Relaxed structures: Fm-3m NaCl(100) on P-3m1 Ba3MgNb2O9(01-11)

3 cells of NaCl(100) on 1 of Ba3MgNb2O9(01-11), with [001] along [2-1-10]; the film is strained by +3.9% and +3.8% in the plane and −1.4% along its normal. The learned potential PET-MAD placed the film on the substrate, for up to three pairs of terminations. DFT then relaxed up to 6 Å on each side of the interface, with the rest of the substrate held and the rest of the film rigid, and the same atoms of each slab alone.

The interface (15 Ba, 21 Cl, 5 Mg, 21 Na, 10 Nb and 45 O atoms), relaxed in r2SCAN+rVV10:
117
Lattice="5.7618 0 0 2.8809 8.655 0 0 0 50.4" pbc="T T F"
O 5.761 8.629 6.542
Ba 2.885 2.678 6.718
O 5.761 2.832 6.678
O 2.881 5.715 6.689
Ba 5.766 5.959 6.711
Ba 2.886 8.606 6.747
Nb 5.764 2.818 8.604
Mg 5.763 8.635 8.641
O 1.397 1.469 8.668
O 4.365 1.47 8.669
O 4.331 4.281 8.656
O 7.187 4.285 8.655
Nb 2.883 5.786 8.665
O 4.286 7.128 8.658
O 7.24 7.128 8.658
O 2.881 5.702 10.635
Ba 2.884 2.869 10.737
O 5.762 2.853 10.719
Ba 5.764 5.744 10.727
Ba 2.882 8.611 10.719
O 5.761 8.639 10.785
O 4.36 4.245 12.745
O 7.163 4.245 12.745
Nb 5.762 8.554 12.704
O 1.441 1.414 12.755
O 4.321 1.414 12.755
Nb 5.762 2.929 12.807
Mg 2.881 5.741 12.755
O 4.36 7.238 12.766
O 7.163 7.238 12.766
O 5.762 2.845 14.728
Ba 2.881 2.86 14.793
Ba 5.762 5.746 14.795
Ba 2.881 8.63 14.794
O 5.762 8.63 14.794
O 2.881 5.761 14.86
O 1.48 1.368 16.822
O 4.282 1.368 16.822
Mg 5.762 2.865 16.832
O 1.479 4.361 16.843
O 4.282 4.361 16.843
Nb 2.881 5.677 16.781
O 4.321 7.192 16.832
O 7.202 7.192 16.832
Nb 2.881 0.052 16.884
O 5.762 8.623 18.805
Ba 2.881 2.869 18.872
O 5.762 2.884 18.937
O 2.881 5.754 18.871
Ba 5.762 5.754 18.871
Ba 2.881 8.638 18.87
Nb 5.762 2.807 20.837
O 1.397 1.493 20.922
O 4.365 1.493 20.922
O 1.435 4.311 20.916
O 4.327 4.311 20.916
O 4.281 7.143 20.902
O 7.243 7.143 20.903
Mg 5.762 8.647 20.91
Nb 2.881 5.833 20.971
O 2.881 5.738 22.888
O 2.881 0.029 23.007
Ba 2.882 2.882 22.989
O 5.762 2.868 22.973
Ba 5.762 5.778 23.006
Ba 2.882 8.636 22.999
Nb 5.763 2.944 24.937
Nb 5.763 8.585 24.902
O 1.43 1.446 24.991
O 4.33 1.447 24.991
O 4.378 4.239 24.974
O 7.146 4.24 24.974
Mg 2.882 5.76 24.992
O 4.371 7.291 24.98
O 7.154 7.29 24.98
Na 2.884 2.922 26.903
Na 2.884 8.591 26.875
Na 5.763 5.794 27.082
Cl 2.882 0.061 27.498
Cl 5.763 2.844 27.495
Cl 2.881 5.755 27.463
Cl 2.884 2.889 30.083
Cl 5.764 5.77 30.062
Cl 2.883 8.654 30.083
Na 2.884 0.013 30.188
Na 5.765 2.872 30.192
Na 2.883 5.772 30.157
Na 0.003 0 32.875
Cl 2.883 0 32.875
Na 2.884 2.885 32.875
Cl 5.764 2.885 32.875
Cl 2.884 5.77 32.875
Na 5.764 5.77 32.875
Cl 0.003 0 35.612
Na 2.883 0 35.612
Cl 2.884 2.885 35.612
Na 5.764 2.885 35.612
Na 2.884 5.77 35.612
Cl 5.764 5.77 35.612
Na 0.003 0 38.35
Cl 2.883 0 38.35
Na 2.884 2.885 38.35
Cl 5.764 2.885 38.35
Cl 2.884 5.77 38.35
Na 5.764 5.77 38.35
Cl 0.003 -0.001 41.08
Na 2.898 0.008 41.11
Cl 2.884 2.884 41.08
Na 5.779 2.893 41.11
Na 2.898 5.778 41.11
Cl 5.765 5.769 41.08
Na 0.008 0.002 43.78
Na 2.889 2.887 43.78
Na 5.77 5.772 43.78
Cl 2.887 -0.001 43.879
Cl 5.768 2.884 43.879
Cl 2.887 5.769 43.879

The strained slab of Fm-3m NaCl(100) alone (21 Cl and 21 Na atoms), relaxed in r2SCAN+rVV10:
42
Lattice="5.7618 0 0 2.8809 8.655 0 0 0 30.24" pbc="T T F"
Cl 5.769 2.882 6.855
Cl 2.887 5.767 6.854
Cl 5.768 8.651 6.854
Na 2.889 2.884 6.956
Na 5.772 5.768 6.955
Na 2.891 8.651 6.957
Na 5.769 2.877 9.62
Na 2.889 5.765 9.62
Na 5.772 8.652 9.619
Cl 2.884 2.881 9.652
Cl 5.765 5.766 9.652
Cl 2.884 8.652 9.652
Na 2.881 2.882 12.382
Cl 5.762 2.882 12.382
Cl 2.881 5.767 12.382
Na 5.762 5.767 12.382
Na 2.881 8.652 12.382
Cl 5.762 8.652 12.382
Cl 2.881 2.882 15.119
Na 5.762 2.882 15.119
Na 2.881 5.767 15.119
Cl 5.762 5.767 15.119
Cl 2.881 8.652 15.119
Na 5.762 8.652 15.119
Na 2.881 2.882 17.856
Cl 5.762 2.882 17.856
Cl 2.881 5.767 17.856
Na 5.762 5.767 17.856
Na 2.881 8.652 17.856
Cl 5.762 8.652 17.856
Na 2.895 0.005 20.616
Cl 2.881 2.881 20.586
Na 5.776 2.89 20.616
Na 2.895 5.775 20.616
Cl 5.762 5.766 20.586
Cl 2.881 8.651 20.586
Na 2.886 2.884 23.286
Na 5.767 5.769 23.286
Na 2.886 8.654 23.286
Cl 5.766 2.881 23.386
Cl 2.885 5.766 23.386
Cl 5.766 8.651 23.386

The interface (15 Ba, 21 Cl, 5 Mg, 21 Na, 10 Nb and 45 O atoms), relaxed in r2SCAN+rVV10:
117
Lattice="5.7618 0 0 2.8809 8.655 0 0 0 51.2" pbc="T T F"
O 1.377 1.495 6.771
O 4.388 1.495 6.771
O 1.434 4.282 6.762
O 4.33 4.282 6.769
O 4.263 7.087 6.776
O 7.263 7.085 6.779
Mg 5.763 8.623 6.781
Nb 5.764 2.79 6.872
Nb 2.883 5.791 6.891
Ba 2.883 2.836 8.717
Ba 5.764 5.759 8.704
Ba 2.881 8.603 8.705
O 5.764 2.853 8.78
O 2.881 5.711 8.759
O 5.763 8.642 8.861
O 1.435 1.417 10.843
O 4.33 1.419 10.841
O 4.365 4.232 10.835
O 7.159 4.232 10.834
Mg 2.88 5.739 10.848
Nb 5.761 8.548 10.777
Nb 5.761 2.922 10.928
O 4.363 7.24 10.858
O 7.16 7.24 10.86
O 5.762 2.845 12.819
Ba 2.881 2.86 12.884
Ba 5.762 5.746 12.885
Ba 2.881 8.63 12.885
O 5.762 8.63 12.885
O 2.881 5.761 12.951
O 1.48 1.368 14.913
O 4.282 1.368 14.913
Mg 5.762 2.865 14.923
O 1.479 4.361 14.934
O 4.282 4.361 14.934
Nb 2.881 5.677 14.872
O 4.321 7.192 14.923
O 7.202 7.192 14.923
Nb 2.881 0.052 14.974
O 5.762 8.623 16.896
Ba 2.881 2.869 16.962
O 5.762 2.884 17.028
O 2.881 5.754 16.962
Ba 5.762 5.754 16.962
Ba 2.881 8.638 16.961
Nb 5.762 2.8 18.949
O 1.401 1.484 19.011
O 4.36 1.484 19.011
O 1.44 4.315 19
O 4.321 4.315 19
O 4.282 7.146 18.99
O 7.241 7.146 18.99
Mg 5.762 8.643 19
Nb 2.881 5.83 19.052
Ba 2.881 2.868 21.015
O 5.762 2.873 21.044
O 2.881 5.741 20.971
Ba 5.762 5.774 21.032
Ba 2.881 8.637 21.02
O 2.881 0.029 21.123
O 1.427 1.444 23.084
O 4.334 1.444 23.085
Nb 5.762 2.924 23.14
O 4.366 4.258 23.068
O 7.157 4.258 23.069
Mg 2.881 5.751 23.138
O 4.36 7.257 23.078
O 7.163 7.256 23.079
Nb 5.762 8.592 23.081
Ba 2.881 2.989 24.988
Ba 5.759 5.78 24.979
Ba 2.881 8.51 24.984
O 2.88 0.026 25.091
O 5.761 2.875 25.091
O 2.884 5.752 25.268
Na 2.881 5.758 27.646
Na 2.881 0.001 27.77
Na 5.762 2.88 27.833
Cl 5.762 0.038 28.031
Cl 2.881 2.842 28.036
Cl 5.763 5.761 28.031
Na 2.881 2.889 30.732
Cl 5.762 2.879 30.673
Cl 2.881 5.762 30.652
Na 5.762 5.77 30.724
Na 2.881 8.631 30.728
Cl 5.762 8.65 30.663
Cl 2.881 2.878 33.442
Na 5.762 2.878 33.442
Na 2.881 5.763 33.442
Cl 5.762 5.763 33.442
Cl 2.881 8.648 33.442
Na 5.762 8.648 33.442
Na 2.881 2.878 36.179
Cl 5.762 2.878 36.179
Cl 2.881 5.763 36.179
Na 5.762 5.763 36.179
Na 2.881 8.648 36.179
Cl 5.762 8.648 36.179
Cl 2.881 2.878 38.916
Na 5.762 2.878 38.916
Na 2.881 5.763 38.916
Cl 5.762 5.763 38.916
Cl 2.881 8.648 38.916
Na 5.762 8.648 38.916
Cl 5.763 2.877 41.646
Cl 2.882 5.762 41.646
Cl 5.763 8.647 41.646
Na 0.015 0.001 41.677
Na 2.896 2.886 41.677
Na 5.777 5.771 41.677
Na 5.768 2.88 44.346
Na 2.887 5.765 44.346
Na 5.768 8.65 44.346
Cl 2.885 2.877 44.446
Cl 5.766 5.762 44.446
Cl 2.885 8.647 44.446
